Relaxed point defects in Ge2SSe (R3m)

Each is one defect in a periodic cell, named by the atoms that it adds and removes. Nearby atoms may have rearranged, and its site needn't be the most stable one. Unless it was free, the lattice is the bulk crystal's, which may come from another functional.

One S vacancy (Ge24S11Se12, charge +2), loosely relaxed in r2SCAN+rVV10:
47
Lattice="-7.663 2.2121 -6.8327 -1.9158 -7.7424 -6.8327 -9.5788 1.1061 6.8327" pbc="T T T"
Ge -9.519 -3.326 -10.421
Se -11.412 -2.205 -9.114
Se -9.58 -5.539 -9.009
Se -5.732 -5.527 -8.931
Se -7.659 -2.189 -8.903
Ge -15.168 -4.514 -6.949
Ge -11.451 -4.464 -6.889
Ge -7.676 -4.426 -6.858
Ge -9.669 -1.168 -6.891
Ge -5.818 -1.098 -6.9
S -3.824 -6.712 -5.717
S -13.331 -3.326 -5.711
S -11.535 -0.007 -5.679
S -7.755 0.051 -5.701
S -7.64 -6.595 -5.629
S -9.535 -3.31 -5.628
S -5.707 -3.283 -5.646
Ge -5.795 -5.538 -3.668
Ge -7.677 -2.262 -3.676
Ge -9.617 -5.555 -3.628
Ge -11.564 -2.254 -3.627
Ge -3.81 -2.203 -3.594
Ge -13.48 1.066 -3.648
Ge -5.734 1.154 -3.609
Ge -13.432 -5.522 -3.534
Ge -15.475 -2.296 -3.543
Ge -9.604 1.073 -3.46
Se -7.602 -4.386 -2.32
Se -13.514 -1.161 -2.281
Se -5.705 -1.035 -2.284
Se -11.494 -4.392 -2.23
Se -15.308 2.201 -2.248
Se -9.558 -1.231 -2.115
Se -11.596 2.292 -2.113
Se -1.803 -1.037 -2.047
Ge -13.432 -3.396 -0.085
Ge -5.776 -3.339 -0.103
Ge -9.574 -3.135 -0.134
Ge -3.924 -0.051 -0.063
Ge -0.139 -0.08 -0.112
Ge -11.479 0 -0.084
Ge -7.666 0.059 -0.058
S -11.434 -2.142 1.075
S -7.632 -2.133 1.112
S -13.306 1.144 1.096
S -9.533 1.142 1.18
Ge -9.582 -1.134 3.306

One S vacancy (Ge24S11Se12, charge -2), relaxed in r2SCAN+rVV10:
47
Lattice="-7.663 2.2121 -6.8327 -1.9158 -7.7424 -6.8327 -9.5788 1.1061 6.8327" pbc="T T T"
Ge -9.482 -3.369 -10.556
Se -7.658 -2.151 -9.125
Se -9.593 -5.414 -8.986
Se -5.712 -5.434 -9.034
Ge -9.599 -1.066 -6.954
Ge -15.389 -4.415 -6.883
Ge -11.562 -4.379 -6.93
Ge -7.695 -4.409 -6.948
S -7.616 -6.567 -5.695
S -13.384 -3.199 -5.726
S -9.552 -3.222 -5.732
S -5.719 -3.24 -5.738
S -7.652 0.01 -5.741
S -11.41 0.112 -5.659
S -3.858 -6.548 -5.628
Ge -17.259 -3.76 -5.252
Ge -15.511 -2.269 -3.752
Ge -3.744 -2.245 -3.79
Ge -13.307 -5.51 -3.683
Ge -7.699 -2.153 -3.661
Ge -9.648 1.096 -3.684
Ge -9.577 -5.466 -3.614
Ge -5.775 -5.446 -3.616
Ge -11.529 -2.176 -3.613
Ge -13.454 1.105 -3.631
Ge -5.78 1.276 -3.329
Se -3.827 -4.315 -2.309
Se -9.556 -1.083 -2.282
Se -1.865 -1.06 -2.34
Se -11.444 2.286 -2.309
Se -11.452 -4.352 -2.244
Se -7.676 -4.297 -2.203
Se -13.351 -1.036 -2.19
Se -5.783 -0.969 -2.248
Ge -15.338 0.012 -0.168
Ge -13.426 -3.229 -0.051
Ge -5.798 -3.234 -0.102
Ge -11.573 -0.041 -0.132
Ge -7.654 -0.048 -0.091
Ge -3.808 0.078 -0.054
Ge -0.045 0.001 0.001
S -13.402 1.131 1.044
S -7.541 -2.108 1.09
S -9.572 1.274 1.186
S -11.651 -2.063 1.252
Ge -9.599 -1.071 3.123
Se -7.645 0.066 4.58

One S vacancy (Ge24S11Se12, charge -3, atomic moments summing to 0.6 μB), loosely relaxed in r2SCAN+rVV10:
47
Lattice="-7.663 2.2121 -6.8327 -1.9158 -7.7424 -6.8327 -9.5788 1.1061 6.8327" pbc="T T T"
Ge -9.479 -3.356 -10.585
Se -9.565 -5.435 -9.065
Se -5.726 -5.442 -9.067
Se -7.646 -2.159 -9.14
Ge -7.706 -4.416 -6.976
Ge -15.383 -4.379 -6.872
Ge -11.563 -4.391 -6.917
Ge -9.596 -1.074 -6.947
S -7.605 -6.555 -5.72
S -3.843 -6.552 -5.656
S -13.357 -3.259 -5.699
S -5.724 -3.26 -5.75
S -9.545 -3.229 -5.73
S -7.639 0.012 -5.704
S -11.402 0.085 -5.695
Ge -17.237 -3.449 -5.43
Ge -15.508 -2.253 -3.782
Ge -13.365 -5.488 -3.666
Ge -3.812 -2.22 -3.701
Ge -9.619 1.1 -3.675
Ge -9.591 -5.494 -3.625
Ge -5.769 -5.467 -3.598
Ge -11.533 -2.184 -3.607
Ge -7.649 -2.164 -3.574
Ge -13.461 1.102 -3.643
Ge -5.783 1.326 -3.624
Se -3.82 -4.35 -2.256
Se -9.545 -1.09 -2.251
Se -1.879 -1.058 -2.31
Se -11.435 2.276 -2.299
Se -11.443 -4.37 -2.228
Se -7.69 -4.356 -2.167
Se -13.349 -1.032 -2.188
Se -5.771 -1.059 -2.12
Ge -13.418 -3.225 -0.06
Ge -5.819 -3.192 -0.113
Ge -11.589 -0.051 -0.071
Ge -7.649 -0.059 -0.082
Ge -15.34 0.012 -0.128
Ge -3.839 0.06 -0.114
Ge -11.508 -6.601 0
S -7.568 -2.082 1.146
S -13.421 1.107 1.108
S -9.554 1.213 1.209
S -11.648 -2.064 1.282
Ge -9.63 -1.073 3.103
Se -7.646 0.058 4.579

One Se vacancy (Ge24S12Se11, charge +2), relaxed in r2SCAN+rVV10:
47
Lattice="-7.663 2.2121 -6.8327 -1.9158 -7.7424 -6.8327 -9.5788 1.1061 6.8327" pbc="T T T"
Ge -9.55 -3.182 -10.603
Se -5.739 -5.518 -9.065
Se -11.437 -2.217 -9.14
Se -7.65 -2.201 -9.079
Ge -15.399 -4.426 -6.966
Ge -5.848 -1.169 -6.962
Ge -7.819 -4.512 -6.854
Ge -3.943 -4.475 -6.947
Ge -11.453 -4.398 -6.915
Ge -9.577 -1.132 -6.834
S -5.905 -3.396 -5.766
S -17.187 -3.281 -5.8
S -13.264 -3.258 -5.753
S -7.634 -0.03 -5.758
S -3.853 -6.573 -5.734
S -7.612 -6.635 -5.579
S -9.58 -3.252 -5.552
S -11.265 0.139 -5.436
Ge -5.641 1.043 -3.74
Ge -9.667 1.051 -3.659
Ge -5.77 -5.604 -3.618
Ge -13.411 -5.547 -3.578
Ge -15.322 -2.209 -3.609
Ge -11.545 -2.244 -3.58
Ge -7.744 -2.204 -3.596
Ge -3.861 -2.244 -3.601
Ge -13.461 1.093 -3.58
Ge -9.576 -5.519 -3.542
Se -5.713 -1.054 -2.294
Se -11.453 -4.416 -2.157
Se -7.595 -4.375 -2.179
Se -13.433 -1.098 -2.217
Se -1.906 -1.09 -2.216
Se -9.642 -1.029 -2.18
Se -11.444 2.157 -2.212
Se -15.31 2.256 -2.156
Ge -9.583 -3.398 -0.152
Ge -5.688 -3.291 -0.074
Ge -7.626 0.018 -0.101
Ge -3.853 0.021 -0.007
Ge -11.477 -0.026 0.134
S -7.534 -2.109 1.082
S -9.59 1.078 1.195
S -11.432 -2.435 1.292
S -13.601 1.276 1.318
Ge -9.587 -1.084 3.249
Ge -9.647 1.061 6.686

One Se vacancy (Ge24S12Se11, charge -2), relaxed in r2SCAN+rVV10:
47
Lattice="-7.663 2.2121 -6.8327 -1.9158 -7.7424 -6.8327 -9.5788 1.1061 6.8327" pbc="T T T"
Se -5.73 -5.422 -9.091
Se -7.667 -2.191 -9.115
Se -11.503 -2.151 -9.02
Ge -9.6 -5.94 -8.623
Ge -7.904 -4.5 -7.06
Ge -11.354 -4.504 -7.03
Ge -9.598 -1.082 -7.002
Ge -15.353 -4.332 -6.933
S -13.418 -3.19 -5.754
S -11.4 0.047 -5.792
S -7.678 -6.561 -5.694
S -3.778 -6.542 -5.734
S -9.588 -3.264 -5.745
S -5.615 -3.208 -5.653
S -17.241 -3.132 -5.723
S -7.611 0.089 -5.717
Ge -3.859 -2.259 -3.671
Ge -11.523 -2.166 -3.661
Ge -7.659 -2.18 -3.697
Ge -13.476 -5.506 -3.643
Ge -9.604 -5.506 -3.639
Ge -5.731 -5.461 -3.576
Ge -15.413 -2.141 -3.633
Ge -13.398 1.171 -3.59
Ge -9.554 1.208 -3.485
Ge -5.873 1.2 -3.52
Se -11.484 -4.34 -2.272
Se -7.627 -4.336 -2.253
Se -9.563 -1.049 -2.306
Se -5.724 -1.049 -2.339
Se -13.366 -1.024 -2.202
Se -1.91 -0.995 -2.181
Se -11.514 2.312 -2.166
Ge -5.637 -3.394 -0.245
Ge -9.636 -3.238 -0.172
Ge -11.596 -0.014 -0.158
Ge -11.493 -6.574 -0.079
Ge -13.457 -3.271 -0.096
Ge -15.391 -0.018 -0.124
Ge -3.716 -0.007 -0.137
Ge -7.699 0.177 0.141
S -13.348 1.19 1.04
S -11.462 -2.177 1.056
S -7.704 -1.963 1.068
S -9.517 1.212 1.229
Ge -9.619 -1.162 3.232
Se -7.645 0.063 4.594

One Ge vacancy (Ge23S12Se12, charge -2), relaxed in r2SCAN+rVV10:
47
Lattice="-7.663 2.2121 -6.8327 -1.9158 -7.7424 -6.8327 -9.5788 1.1061 6.8327" pbc="T T T"
Ge -9.617 -3.352 -10.492
Se -9.547 -5.514 -9.062
Se -5.712 -5.517 -9.059
Se -11.44 -2.192 -9.072
Se -7.632 -2.198 -9.082
Ge -11.53 -4.455 -6.943
Ge -15.412 -4.38 -6.879
Ge -7.702 -4.445 -6.898
Ge -3.91 -4.495 -6.821
Ge -9.523 -1.105 -6.834
Ge -5.842 -1.137 -6.809
S -7.642 -6.605 -5.701
S -13.338 -3.28 -5.7
S -9.55 -3.301 -5.677
S -11.413 0.04 -5.662
S -17.125 -3.258 -5.635
S -5.79 -3.319 -5.575
S -3.954 -6.506 -5.544
S -7.613 -0.136 -5.518
Ge -15.389 -2.256 -3.668
Ge -7.666 -2.184 -3.673
Ge -5.798 1.073 -3.66
Ge -5.725 -5.558 -3.647
Ge -13.422 -5.549 -3.594
Ge -9.582 -5.529 -3.563
Ge -11.526 -2.252 -3.613
Ge -3.766 -2.183 -3.593
Ge -13.448 1.092 -3.619
Ge -9.599 1.077 -3.618
Se -13.374 -1.077 -2.258
Se -5.704 -1.077 -2.254
Se -11.478 -4.442 -2.197
Se -9.563 -1.066 -2.221
Se -1.835 -1.057 -2.186
Se -15.331 2.227 -2.216
Se -11.445 2.214 -2.214
Se -7.663 -4.417 -2.109
Ge -9.566 -3.433 -0.055
Ge -5.761 -3.343 -0.109
Ge -11.578 -0.059 -0.086
Ge -7.71 -0.032 -0.112
Ge -3.811 0.053 -0.021
S -7.598 -2.171 1.142
S -9.531 1.131 1.112
S -11.469 -2.213 1.166
S -13.404 1.121 1.175
Ge -9.59 -1.111 3.221

One interstitial S atom (Ge24S13Se12, charge -2), loosely relaxed in r2SCAN+rVV10:
49
Lattice="-7.663 2.2121 -6.8327 -1.9158 -7.7424 -6.8327 -9.5788 1.1061 6.8327" pbc="T T T"
Ge -9.455 -3.402 -10.882
Se -9.256 -5.363 -9.422
Se -11.132 -2.649 -9.274
Se -5.647 -5.379 -9.113
Se -7.486 -2.198 -9.094
Ge -15.241 -4.66 -7.001
Ge -7.681 -4.451 -6.939
Ge -11.31 -4.704 -6.81
Ge -10.039 -1.079 -6.818
Ge -14.23 -1.565 -6.448
S -17.03 -3.184 -5.962
S -3.633 -6.592 -5.727
S -13.128 -3.712 -5.675
S -9.561 -3.331 -5.654
S -5.759 -3.317 -5.741
S -7.541 0.127 -5.744
S -7.672 -6.614 -5.628
S -11.228 0.175 -5.086
Ge -5.728 1.263 -4.061
Ge -5.634 -5.535 -3.653
Ge -7.612 -2.096 -3.68
Ge -13.41 -5.568 -3.57
Ge -9.552 -5.517 -3.559
Ge -11.442 -2.207 -3.595
Ge -15.207 -2.136 -3.557
Ge -13.393 1.145 -3.594
Ge -9.54 1.146 -3.643
Ge -4.108 -2.367 -3.134
Se -5.926 -0.573 -2.47
Se -9.479 -1.076 -2.271
Se -11.465 2.287 -2.259
Se -11.428 -4.374 -2.179
Se -7.428 -4.279 -2.158
Se -15.27 2.25 -2.186
Se -1.936 -1.105 -2.055
Se -13.25 -1.018 -2.102
S -4.735 -2.716 -0.779
Ge -9.741 -3.142 -0.173
Ge -13.501 -3.368 -0.141
Ge -15.415 -0.059 -0.146
Ge -11.558 -0.037 -0.09
Ge -4.069 -0.409 0.004
Ge -7.836 0.29 0.045
S -11.561 -2.072 1.126
S -13.304 0.988 1.139
S -7.88 -1.756 1.193
S -9.47 1.182 1.619
Ge -9.628 -1.099 3.26
Ge -9.587 1.102 6.631

One interstitial Se atom (Ge24S12Se13, charge -2), loosely relaxed in r2SCAN+rVV10:
49
Lattice="-7.663 2.2121 -6.8327 -1.9158 -7.7424 -6.8327 -9.5788 1.1061 6.8327" pbc="T T T"
Ge -9.434 -3.4 -10.907
Se -9.204 -5.336 -9.415
Se -11.125 -2.643 -9.325
Se -5.633 -5.375 -9.102
Se -7.483 -2.197 -9.073
Ge -15.251 -4.689 -7.013
Ge -7.69 -4.451 -6.936
Ge -11.337 -4.699 -6.804
Ge -9.989 -1.072 -6.798
Ge -14.422 -1.67 -6.323
S -17.047 -3.188 -6.007
S -3.609 -6.592 -5.729
S -9.568 -3.332 -5.656
S -5.752 -3.313 -5.73
S -7.527 0.15 -5.748
S -7.666 -6.63 -5.626
S -13.155 -3.749 -5.64
S -11.124 0.237 -5.074
Ge -5.715 1.281 -4.093
Ge -5.64 -5.536 -3.674
Ge -7.615 -2.091 -3.701
Ge -13.402 -5.567 -3.57
Ge -9.516 -5.497 -3.556
Ge -11.438 -2.2 -3.614
Ge -13.391 1.145 -3.61
Ge -9.514 1.169 -3.587
Ge -15.196 -2.129 -3.509
Ge -4.084 -2.36 -3.2
Se -5.908 -0.57 -2.531
Se -9.474 -1.084 -2.268
Se -11.478 2.298 -2.255
Se -11.42 -4.365 -2.2
Se -7.457 -4.29 -2.202
Se -15.258 2.251 -2.199
Se -13.251 -1.021 -2.111
Se -1.933 -1.11 -2.038
Se -4.821 -2.761 -0.708
Ge -9.772 -3.131 -0.186
Ge -13.501 -3.362 -0.137
Ge -15.408 -0.054 -0.143
Ge -11.541 -0.031 -0.081
Ge -4.033 -0.362 0.029
Ge -7.829 0.259 0.042
S -11.566 -2.064 1.136
S -13.306 0.979 1.138
S -7.921 -1.769 1.218
S -9.499 1.158 1.576
Ge -9.634 -1.1 3.275
Ge -9.583 1.106 6.609

One interstitial Ge atom (Ge25S12Se12, charge +4), loosely relaxed in r2SCAN+rVV10:
49
Lattice="-7.663 2.2121 -6.8327 -1.9158 -7.7424 -6.8327 -9.5788 1.1061 6.8327" pbc="T T T"
Ge -9.656 -3.342 -10.359
Se -9.59 -5.556 -9.1
Se -5.68 -5.495 -9.044
Se -7.616 -2.211 -8.988
Se -11.496 -2.341 -8.827
Ge -7.789 -4.55 -6.96
Ge -9.691 -1.198 -6.96
Ge -5.887 -1.246 -6.99
Ge -11.609 -4.455 -6.881
Ge -15.408 -4.232 -6.912
Ge -13.401 -1.147 -6.825
S -5.824 -3.437 -5.92
S -13.425 -3.276 -5.66
S -9.581 -3.301 -5.654
S -17.264 -3.124 -5.653
S -7.619 -6.666 -5.609
S -3.719 -6.446 -5.61
S -7.637 -0.245 -5.572
S -11.488 -0.072 -5.648
Ge -3.313 -1.954 -4.085
Ge -7.97 -2.098 -4.017
Ge -9.632 1.116 -3.683
Ge -13.36 -5.506 -3.648
Ge -11.552 -2.225 -3.578
Ge -13.476 1.066 -3.578
Ge -5.742 1.13 -3.553
Ge -5.911 -5.701 -3.45
Ge -9.655 -5.647 -3.542
Ge -15.341 -2.215 -3.533
Ge -5.426 -2.9 -3.248
Se -9.542 -1.053 -2.36
Se -1.857 -1.091 -2.321
Se -13.354 -1.083 -2.189
Se -11.499 2.098 -2.181
Se -15.325 2.158 -2.189
Se -11.477 -4.504 -2.138
Se -7.751 -4.632 -1.943
Se -5.717 -0.818 -1.912
Ge -13.47 -3.341 -0.171
Ge -11.541 -6.387 -0.054
Ge -9.443 -3.298 -0.078
Ge -3.887 -0.06 -0.032
Ge -11.447 -0.011 -0.028
Ge -7.704 -0.025 -0.018
S -7.61 -2.238 1.173
S -11.569 -2.135 1.283
S -13.295 0.87 1.285
S -9.538 1.176 1.295
Ge -9.507 -1.157 3.22

One interstitial Ge atom (Ge25S12Se12, charge +2), relaxed in r2SCAN+rVV10:
49
Lattice="-7.663 2.2121 -6.8327 -1.9158 -7.7424 -6.8327 -9.5788 1.1061 6.8327" pbc="T T T"
Ge -9.589 -3.37 -10.477
Se -9.581 -5.524 -8.962
Se -5.731 -5.504 -9.008
Se -7.657 -2.206 -9.016
Ge -11.484 -4.365 -6.968
Ge -7.854 -4.503 -6.913
Ge -6.045 -1.275 -6.903
Ge -9.676 -1.131 -6.93
Ge -15.351 -4.389 -6.82
S -3.812 -6.677 -5.781
S -9.625 -3.289 -5.712
S -11.489 0.043 -5.682
S -7.673 -0.019 -5.681
S -7.689 -6.614 -5.63
S -17.259 -3.327 -5.619
S -13.315 -3.235 -5.611
S -6.129 -3.352 -5.521
Ge -7.639 -2.372 -3.76
Ge -13.501 -5.486 -3.655
Ge -5.784 -5.515 -3.652
Ge -13.491 1.077 -3.679
Ge -5.791 1.07 -3.67
Ge -15.362 -2.244 -3.63
Ge -11.559 -2.244 -3.629
Ge -9.612 -5.601 -3.538
Ge -9.563 1.106 -3.52
Ge -3.789 -2.205 -3.443
Se -13.419 -1.089 -2.366
Se -7.625 -4.459 -2.314
Se -3.812 -4.392 -2.272
Se -5.729 -1.142 -2.341
Se -1.901 -1.074 -2.251
Se -15.271 2.238 -2.157
Se -11.496 2.168 -2.151
Se -11.491 -4.329 -2.068
Se -9.655 -1.025 -2.091
Ge -11.051 0.252 -0.456
Ge -13.461 -3.614 -0.256
Ge -3.909 -0.058 -0.099
Ge -7.597 -0.002 -0.098
Ge -9.539 -3.382 -0.015
Ge -5.777 -3.321 -0.023
Ge -12.993 -0.922 0.755
S -9.492 1.178 1.041
S -7.55 -2.137 1.235
S -11.172 -2.482 1.434
S -13.471 1.486 1.479
Ge -9.569 -1.167 3.191
Ge -9.545 1.041 6.726

One interstitial Ge atom (Ge25S12Se12, charge +3, atomic moments summing to 0.7 μB), loosely relaxed in r2SCAN+rVV10:
49
Lattice="-7.663 2.2121 -6.8327 -1.9158 -7.7424 -6.8327 -9.5788 1.1061 6.8327" pbc="T T T"
Ge -9.636 -3.343 -10.345
Se -9.592 -5.547 -9.055
Se -5.684 -5.511 -9.011
Se -7.611 -2.206 -8.981
Se -11.438 -2.375 -8.807
Ge -7.76 -4.533 -6.968
Ge -9.669 -1.191 -6.951
Ge -5.869 -1.207 -6.99
Ge -11.606 -4.456 -6.877
Ge -15.413 -4.24 -6.927
Ge -13.398 -1.139 -6.832
S -5.784 -3.383 -5.945
S -13.437 -3.277 -5.667
S -9.561 -3.291 -5.656
S -17.269 -3.157 -5.664
S -7.611 -6.652 -5.615
S -3.754 -6.469 -5.638
S -11.494 -0.066 -5.649
S -7.616 -0.226 -5.54
Ge -3.323 -1.966 -4.096
Ge -7.96 -2.087 -3.986
Ge -9.63 1.133 -3.667
Ge -9.664 -5.637 -3.56
Ge -13.361 -5.512 -3.64
Ge -11.556 -2.227 -3.586
Ge -13.459 1.071 -3.589
Ge -15.343 -2.233 -3.529
Ge -5.758 1.123 -3.534
Ge -5.918 -5.67 -3.441
Ge -5.419 -2.958 -3.252
Se -9.562 -1.057 -2.359
Se -1.866 -1.1 -2.326
Se -13.358 -1.088 -2.195
Se -11.494 2.124 -2.159
Se -15.332 2.173 -2.21
Se -11.477 -4.505 -2.132
Se -7.794 -4.623 -1.937
Se -5.787 -0.841 -1.946
Ge -13.466 -3.347 -0.188
Ge -11.559 -6.405 -0.052
Ge -9.441 -3.325 -0.075
Ge -3.906 -0.051 -0.062
Ge -11.437 -0.006 -0.04
Ge -7.702 -0.035 -0.014
S -7.597 -2.241 1.188
S -11.579 -2.121 1.273
S -13.287 0.873 1.281
S -9.546 1.153 1.302
Ge -9.51 -1.151 3.207

One interstitial Ge atom (Ge25S12Se12, charge +1, atomic moments summing to 0.6 μB), loosely relaxed in r2SCAN+rVV10:
49
Lattice="-7.663 2.2121 -6.8327 -1.9158 -7.7424 -6.8327 -9.5788 1.1061 6.8327" pbc="T T T"
Ge -9.588 -3.373 -10.456
Se -9.61 -5.556 -8.952
Se -5.72 -5.49 -8.998
Se -7.629 -2.207 -9.017
Ge -3.908 -4.649 -7.032
Ge -7.873 -4.501 -6.908
Ge -11.503 -4.375 -6.943
Ge -6 -1.26 -6.889
Ge -9.676 -1.125 -6.924
Ge -15.368 -4.384 -6.844
S -3.814 -6.657 -5.751
S -9.645 -3.275 -5.702
S -11.486 0.024 -5.679
S -7.668 -0.01 -5.672
S -7.655 -6.638 -5.638
S -17.268 -3.339 -5.619
S -13.315 -3.245 -5.614
S -6.157 -3.36 -5.539
Ge -7.667 -2.329 -3.771
Ge -13.506 -5.499 -3.658
Ge -5.776 -5.528 -3.725
Ge -13.474 1.1 -3.66
Ge -15.356 -2.24 -3.636
Ge -11.545 -2.247 -3.611
Ge -5.794 1.078 -3.649
Ge -9.616 -5.579 -3.547
Ge -3.781 -2.213 -3.462
Ge -9.576 1.097 -3.532
Se -7.613 -4.439 -2.353
Se -13.411 -1.097 -2.352
Se -3.813 -4.381 -2.27
Se -5.704 -1.153 -2.324
Se -1.905 -1.086 -2.251
Se -15.282 2.232 -2.178
Se -11.493 2.217 -2.199
Se -11.509 -4.352 -2.095
Se -9.656 -1.036 -2.088
Ge -11.08 0.271 -0.437
Ge -3.885 -0.064 -0.087
Ge -7.601 -0.009 -0.083
Ge -9.53 -3.404 -0.037
Ge -5.77 -3.328 -0.035
Ge -12.935 -0.928 0.794
S -9.48 1.168 1.08
S -7.543 -2.155 1.223
S -11.148 -2.538 1.433
S -13.516 1.491 1.441
Ge -9.576 -1.174 3.177
Ge -9.572 1.053 6.728

S in place of one Ge atom (Ge23S13Se12, charge +2), relaxed in r2SCAN+rVV10:
48
Lattice="-7.663 2.2121 -6.8327 -1.9158 -7.7424 -6.8327 -9.5788 1.1061 6.8327" pbc="T T T"
Ge -9.607 -3.367 -10.415
Se -5.775 -5.557 -9.178
Se -7.66 -2.191 -9.096
Se -9.576 -5.536 -9.04
Se -11.462 -2.157 -9.031
Ge -7.667 -4.415 -6.962
Ge -9.678 -1.163 -6.991
Ge -15.347 -4.398 -6.852
Ge -11.514 -4.432 -6.894
S -8.094 1.971 -6.593
S -5.664 -3.278 -5.786
S -11.482 -0.025 -5.759
S -7.606 -6.585 -5.705
S -9.542 -3.24 -5.701
S -7.808 0.139 -5.724
S -3.764 -6.739 -5.596
S -13.357 -3.254 -5.63
S -16.999 -3.174 -5.499
Ge -13.418 -5.549 -3.672
Ge -15.414 -2.269 -3.733
Ge -9.605 -5.556 -3.607
Ge -5.742 -5.581 -3.593
Ge -7.667 -2.196 -3.59
Ge -3.866 -2.219 -3.627
Ge -5.822 1.082 -3.623
Ge -11.517 -2.253 -3.516
Ge -13.465 1.106 -3.513
Ge -9.648 1.065 -3.521
Se -7.583 -4.37 -2.272
Se -1.941 -1.123 -2.323
Se -11.492 -4.454 -2.228
Se -9.512 -1.128 -2.167
Se -5.685 -1.063 -2.192
Se -15.342 2.25 -2.196
Se -11.489 2.273 -2.161
Se -13.376 -1.061 -2.055
Ge -15.196 -0.065 -0.151
Ge -13.371 -3.264 -0.105
Ge -5.779 -3.347 -0.071
Ge -3.899 -0.06 -0.097
Ge -11.531 -0.038 -0.076
Ge -7.702 0.02 -0.059
Ge -9.555 -3.359 -0.038
S -11.458 -2.196 1.127
S -13.352 1.129 1.129
S -7.614 -2.185 1.152
S -9.489 1.211 1.201
Ge -9.571 -1.132 3.184

S in place of one Ge atom (Ge23S13Se12, charge +1, atomic moments summing to 0.7 μB), loosely relaxed in r2SCAN+rVV10:
48
Lattice="-7.663 2.2121 -6.8327 -1.9158 -7.7424 -6.8327 -9.5788 1.1061 6.8327" pbc="T T T"
Ge -9.604 -3.364 -10.438
Se -5.748 -5.533 -9.14
Se -7.652 -2.198 -9.101
Se -9.573 -5.524 -9.039
Se -11.458 -2.187 -9.046
Ge -7.685 -4.437 -6.958
Ge -9.661 -1.145 -6.963
Ge -15.327 -4.387 -6.857
Ge -11.508 -4.439 -6.895
S -8.08 1.979 -6.515
S -5.681 -3.281 -5.802
S -7.611 -6.606 -5.709
S -9.543 -3.261 -5.699
S -11.493 -0.003 -5.738
S -3.822 -6.746 -5.591
S -13.33 -3.265 -5.644
S -7.799 0.102 -5.641
S -16.942 -3.15 -5.511
Ge -13.426 -5.551 -3.673
Ge -15.394 -2.257 -3.724
Ge -9.618 -5.558 -3.606
Ge -5.733 -5.571 -3.597
Ge -7.672 -2.187 -3.606
Ge -3.855 -2.222 -3.642
Ge -5.807 1.093 -3.622
Ge -11.528 -2.266 -3.525
Ge -13.477 1.103 -3.512
Ge -9.65 1.064 -3.524
Se -1.937 -1.118 -2.351
Se -7.595 -4.374 -2.291
Se -11.486 -4.447 -2.214
Se -9.514 -1.129 -2.181
Se -5.707 -1.069 -2.212
Se -15.343 2.246 -2.194
Se -11.492 2.278 -2.171
Se -13.373 -1.069 -2.047
Ge -13.398 -3.279 -0.111
Ge -5.77 -3.338 -0.07
Ge -15.254 -0.052 -0.138
Ge -3.9 -0.058 -0.111
Ge -11.532 -0.03 -0.094
Ge -7.696 0.008 -0.068
Ge -9.537 -3.348 -0.036
S -11.453 -2.18 1.121
S -13.354 1.134 1.123
S -7.605 -2.16 1.163
S -9.495 1.178 1.185
Ge -9.588 -1.129 3.171

Se in place of one Ge atom (Ge23S12Se13, charge +2), relaxed in r2SCAN+rVV10:
48
Lattice="-7.663 2.2121 -6.8327 -1.9158 -7.7424 -6.8327 -9.5788 1.1061 6.8327" pbc="T T T"
Ge -9.609 -3.333 -10.394
Se -5.706 -5.524 -9.057
Se -7.639 -2.182 -9.054
Se -9.554 -5.496 -9.005
Se -11.465 -2.171 -9.001
Ge -11.509 -4.461 -6.961
Ge -7.705 -4.46 -6.922
Ge -15.4 -4.445 -6.901
Ge -9.581 -1.161 -6.862
S -13.461 -3.318 -5.774
S -5.627 -3.251 -5.808
S -7.634 -6.597 -5.674
S -3.812 -6.552 -5.665
S -17.243 -3.323 -5.652
S -9.529 -3.318 -5.684
S -7.57 -0.009 -5.682
S -11.416 0.042 -5.565
Ge -11.49 -2.169 -3.686
Ge -13.365 1.076 -3.695
Ge -13.473 -5.589 -3.632
Ge -7.662 -2.257 -3.555
Ge -15.34 -2.231 -3.632
Ge -3.863 -2.233 -3.593
Ge -9.595 1.096 -3.629
Ge -5.777 1.098 -3.565
Ge -5.776 -5.516 -3.548
Se -9.795 -5.649 -3.295
Se -13.355 -1.073 -2.334
Se -9.565 -1.092 -2.269
Se -1.909 -1.111 -2.261
Se -5.711 -1.081 -2.185
Se -11.461 2.232 -2.249
Se -11.488 -4.39 -2.104
Se -15.347 2.187 -2.15
Se -7.485 -4.319 -1.946
Ge -13.404 -3.358 -0.087
Ge -5.844 -3.386 -0.12
Ge -15.328 0.016 -0.094
Ge -11.519 -0.007 -0.09
Ge -7.666 -0.011 -0.109
Ge -9.616 -3.382 -0.043
Ge -3.864 0.004 -0.023
Ge -0.036 -0.027 -0.031
S -7.649 -2.223 1.113
S -9.612 1.087 1.059
S -11.446 -2.17 1.177
S -13.349 1.157 1.188
Ge -9.66 -1.167 3.174
